Relaxed structures: P21/c NdS2(100) on Fm-3m MgSe(100)

1 cell of NdS2(100) on 2 of MgSe(100), with [010] along [011]; the film is strained by −4.1% and −4.5% in the plane and +3.3% along its normal. The learned potential PET-MAD placed the film on the substrate, for up to three pairs of terminations. DFT then relaxed up to 6 Å on each side of the interface, with the rest of the substrate held and the rest of the film rigid, and the same atoms of each slab alone.

The interface (14 Mg, 12 Nd, 24 S and 14 Se atoms), relaxed in r2SCAN+rVV10:
64
Lattice="3.8544 0 0 0 7.7089 0 0 0 56" pbc="T T F"
Se 1.933 1.92 6.921
Se 1.933 5.774 6.921
Mg 0.005 3.851 7.134
Mg 0.005 7.705 7.134
Mg 1.928 1.928 9.658
Mg 1.928 5.783 9.658
Se 3.853 3.852 9.764
Se 3.853 7.706 9.764
Mg 0 0 12.452
Se 1.927 1.927 12.452
Mg 0 3.854 12.452
Se 1.927 5.782 12.452
Se 0 0 15.178
Mg 1.927 1.927 15.178
Se 0 3.854 15.178
Mg 1.927 5.782 15.178
Mg 0 0 17.903
Se 1.927 1.927 17.903
Mg 0 3.854 17.903
Se 1.927 5.782 17.903
Se 0.002 0.005 20.627
Se 0.001 3.859 20.627
Mg 1.928 1.932 20.666
Mg 1.929 5.786 20.666
Mg 3.853 0.006 23.325
Mg 0.004 3.86 23.325
Se 1.928 1.933 23.409
Se 1.93 5.787 23.409
S 3.84 0.004 25.863
S 0.018 3.858 25.863
Nd 1.841 1.919 26.657
Nd 2.017 5.774 26.657
S 3.531 2.073 28.91
S 2.257 3.787 28.931
S 0.329 5.927 28.91
S 1.604 7.641 28.931
Nd 3.748 0.088 31.18
Nd 0.113 3.942 31.181
S 1.908 1.995 32.021
S 1.953 5.85 32.02
S 3.838 0.034 34.161
S 0.021 3.888 34.16
Nd 1.819 1.942 35.001
Nd 2.04 5.796 34.999
S 3.533 2.106 37.26
S 2.259 3.783 37.284
S 0.329 5.959 37.261
S 1.604 7.634 37.285
Nd 3.748 0.091 39.547
Nd 0.113 3.944 39.548
S 1.908 1.998 40.388
S 1.953 5.853 40.387
S 3.838 0.036 42.528
S 0.021 3.891 42.527
Nd 1.819 1.944 43.368
Nd 2.04 5.799 43.366
S 3.526 2.105 45.678
S 2.266 3.801 45.695
S 0.337 5.958 45.679
S 1.596 7.652 45.696
Nd 3.749 0.113 47.995
Nd 0.112 3.966 47.994
S 1.902 2.02 48.932
S 1.961 5.875 48.931

The strained slab of P21/c NdS2(100) alone (12 Nd and 24 S atoms), relaxed in r2SCAN+rVV10:
36
Lattice="3.8544 0 0 0 7.7089 0 0 0 38.4" pbc="T T F"
S 3.835 0.011 7.68
S 0.034 3.865 7.68
Nd 1.821 1.915 8.598
Nd 2.048 5.77 8.598
S 3.532 2.082 10.834
S 0.337 5.936 10.834
S 2.259 3.799 10.858
S 1.61 7.653 10.858
Nd 3.752 0.096 13.106
Nd 0.117 3.95 13.107
S 1.912 2.003 13.947
S 1.957 5.858 13.946
S 3.842 0.042 16.087
S 0.025 3.896 16.086
Nd 1.823 1.95 16.927
Nd 2.045 5.804 16.925
S 3.538 2.114 19.186
S 2.264 3.791 19.21
S 0.333 5.966 19.187
S 1.609 7.642 19.211
Nd 3.752 0.098 21.473
Nd 0.117 3.952 21.474
S 1.912 2.005 22.314
S 1.957 5.86 22.313
S 3.842 0.044 24.454
S 0.025 3.898 24.453
Nd 1.823 1.952 25.294
Nd 2.045 5.807 25.292
S 3.531 2.113 27.604
S 2.271 3.809 27.621
S 0.341 5.966 27.605
S 1.6 7.66 27.622
Nd 3.754 0.12 29.921
Nd 0.116 3.973 29.92
S 1.906 2.028 30.858
S 1.966 5.883 30.857
